Relaxed structures: Si/Si0.125Ge0.78125Sn0.09375 on Si0.6875Ge0.3125(001)

Each layer is strained to the substrate's lattice, and an alloy is one quasirandom cell.

Bulk Si0.125Ge0.78125Sn0.09375, strained in its (001) plane (25 Ge, 4 Si and 3 Sn atoms), relaxed in r2SCAN+rVV10:
32
Lattice="7.7782 0 0 0 7.7782 0 0 0 11.7207" pbc="T T T"
Ge 3.901 0.033 0.732
Ge 7.765 0.017 0.749
Ge 3.858 3.867 0.737
Ge 0.028 3.869 0.75
Ge 1.957 0.001 2.169
Ge 5.821 0.028 2.153
Si 1.939 3.886 2.191
Ge 5.836 3.86 2.176
Si 1.89 5.823 3.517
Ge 5.886 5.862 3.531
Ge 1.994 1.954 3.642
Ge 5.787 1.91 3.65
Ge 7.774 1.853 5.016
Ge 0.024 5.945 4.969
Si 3.9 1.919 5.119
Sn 3.87 5.836 5.093
Sn 7.708 3.91 6.494
Ge 0.01 0.005 6.572
Ge 3.879 0.099 6.649
Ge 3.978 3.765 6.575
Ge 1.931 0.027 8.088
Ge 5.845 0.015 8.07
Sn 2.015 3.87 8.165
Ge 5.777 3.867 8.15
Ge 5.811 5.844 9.545
Ge 5.808 1.927 9.592
Ge 1.954 5.942 9.626
Ge 1.966 1.842 9.675
Si 3.896 1.923 11.04
Ge 7.764 1.933 11.026
Ge 7.758 5.844 11.026
Ge 3.899 5.864 11.042

A superlattice of the two layers (37 Ge, 55 Si and 4 Sn atoms), relaxed in r2SCAN:
96
Lattice="7.7782 0 0 0 7.7782 0 0 0 33.7195" pbc="T T T"
Si 0.013 3.895 0.639
Si 0.015 7.773 0.613
Si 3.879 0.111 0.683
Si 3.882 3.777 0.708
Si 1.931 0.022 2.004
Si 5.851 0.016 1.978
Si 1.931 3.868 2.019
Si 5.851 3.874 1.998
Si 1.95 5.837 3.334
Si 5.831 5.838 3.324
Si 1.918 1.942 3.377
Si 5.863 1.94 3.356
Si 3.895 1.943 4.683
Si 7.775 1.942 4.732
Si -0.001 5.836 4.679
Si 3.892 5.836 4.684
Si 3.892 0 6.034
Si 3.892 3.89 6.033
Si 7.777 3.9 6.048
Si -0.001 7.767 6.05
Si 1.949 3.893 7.388
Si 5.831 3.894 7.389
Si 1.95 7.775 7.387
Si 5.831 7.774 7.388
Si 1.947 1.943 8.733
Si 5.833 1.943 8.731
Si 1.949 5.836 8.738
Si 5.83 5.836 8.736
Si 3.892 1.942 10.083
Si 7.777 1.941 10.079
Si 3.892 5.836 10.084
Si 7.776 5.838 10.079
Si 7.775 0 11.436
Si 3.893 3.892 11.424
Si 7.776 3.89 11.418
Si 3.894 7.776 11.436
Si 1.942 3.894 12.756
Si 5.837 3.891 12.771
Si 1.946 7.774 12.777
Si 5.833 7.777 12.796
Si 1.95 1.956 14.1
Si 5.829 1.958 14.13
Si 1.939 5.823 14.121
Si 5.84 5.821 14.14
Si 0.015 1.957 15.439
Si 3.873 1.969 15.465
Si 0.01 5.821 15.49
Si 3.88 5.812 15.463
Ge 0.02 0.028 16.831
Ge 3.87 0 16.806
Ge 0.033 3.858 16.883
Ge 3.855 3.893 16.906
Ge 5.82 0.029 18.221
Ge 1.96 0 18.297
Si 1.93 3.887 18.342
Ge 5.845 3.862 18.32
Ge 5.893 5.883 19.646
Si 1.88 5.827 19.657
Ge 5.783 1.893 19.763
Ge 1.996 1.95 19.778
Ge 7.767 1.846 21.145
Ge 0.017 5.953 21.11
Sn 3.874 5.839 21.216
Si 3.904 1.913 21.251
Sn 7.705 3.907 22.632
Ge 0.009 0.008 22.717
Ge 3.98 3.765 22.706
Ge 3.879 0.095 22.784
Ge 1.934 0.027 24.23
Ge 5.84 0.013 24.211
Sn 2.019 3.868 24.311
Ge 5.773 3.864 24.296
Ge 5.8 1.92 25.74
Ge 5.804 5.846 25.692
Ge 1.972 1.834 25.828
Ge 1.958 5.946 25.778
Si 3.899 1.906 27.208
Ge 7.759 1.926 27.17
Ge 7.753 5.849 27.171
Ge 3.901 5.879 27.207
Ge 7.75 0.017 28.628
Ge 0.026 3.868 28.603
Ge 3.855 3.866 28.598
Ge 3.912 0.031 28.665
Si 1.934 3.887 30.04
Ge 5.837 3.861 30.028
Ge 1.926 0.001 30.066
Ge 5.848 0.028 30.103
Si 1.861 5.8 31.387
Ge 5.915 5.815 31.442
Ge 1.966 1.979 31.509
Ge 5.809 1.964 31.559
Ge 0.042 5.82 32.921
Sn 3.85 5.821 32.939
Ge 0.012 1.958 32.966
Si 3.876 1.956 32.969
